PbZr3O7 (P21/m)

The starting structure is a guess, made by putting other elements into another crystal's structure, and relaxing or resizing it with learned potentials.

How was it computed?
VASP relaxed the cell in r2SCAN, with PBE PAW potentials (O, Zr_sv, Pb_d), a 520 eV cutoff, Gaussian smearing of 0.02 eV. That geometry also served for the hybrid HSE06 (VASP). A copy was also relaxed with PBEsol (VASP).

Computing times, on virtual CPUs of a shared Intel Xeon server
Method | k-points | One run
r2SCAN (VASP) | 3×5×2 | 4 min on 4 CPUs
PBEsol (VASP) | 3×5×2 | 4.1 min on 2 CPUs
LAK (VASP) | 3×5×2 | 18 min on 1 CPU
MGGAC (VASP) | 3×5×2 | 14 min on 1 CPU
r2SCAN50 (VASP) | 2×3×1 | 11 min on 6 CPUs
HSE06 (VASP) | 2×3×1 | 8.7 min on 6 CPUs
One run is the wall time to compute the 22-atom cell from scratch, at fixed geometry with those k-points, plus any analysis of its bands, orbitals and charges, which differs between methods.

Spin-orbit coupling is left out of the properties listed below, though the crystal holds Pb.

What does the calculation predict?
Band gap (eV): r2SCAN gives 3.52, HSE06 gives 4.26, PBEsol gives 3.01
Formation energy (eV/atom): r2SCAN gives −3.289, PBEsol gives −3.069
Volume per atom (Å³): r2SCAN gives 14.86, PBEsol gives 14.67
Harmonic-mean electron mass (m_e): r2SCAN gives 1.026, PBEsol gives 0.943

In r2SCAN the gap is indirect; the valence edge is mainly O p; the conduction edge is mainly Pb p. r2SCAN50 typically makes a semiconductor's gap 2.2 eV too wide. The hybrid r2SCAN50 in the program VASP disagrees on the band gap, giving 6.93 eV.

Where are the atoms?
The crystal is monoclinic, P21/m (No. 11), with a = 7.065 Å, b = 4.005 Å, c = 11.655 Å, β = 97.6°. Its sites are O 2e (0.949, 1/4, 0.1412), 2e (0.156, 3/4, 0.5580), 2e (0.245, 3/4, 0.1084), 2e (0.552, 1/4, 0.2137), 2e (0.471, 1/4, 0.5688), 2e (0.639, 3/4, 0.0162), 2e (0.252, 1/4, 0.3288); Zr 2e (0.687, 1/4, 0.0683), 2e (0.550, 1/4, 0.3939), 2e (0.237, 1/4, 0.1571); Pb 2e (0.017, 3/4, 0.3702).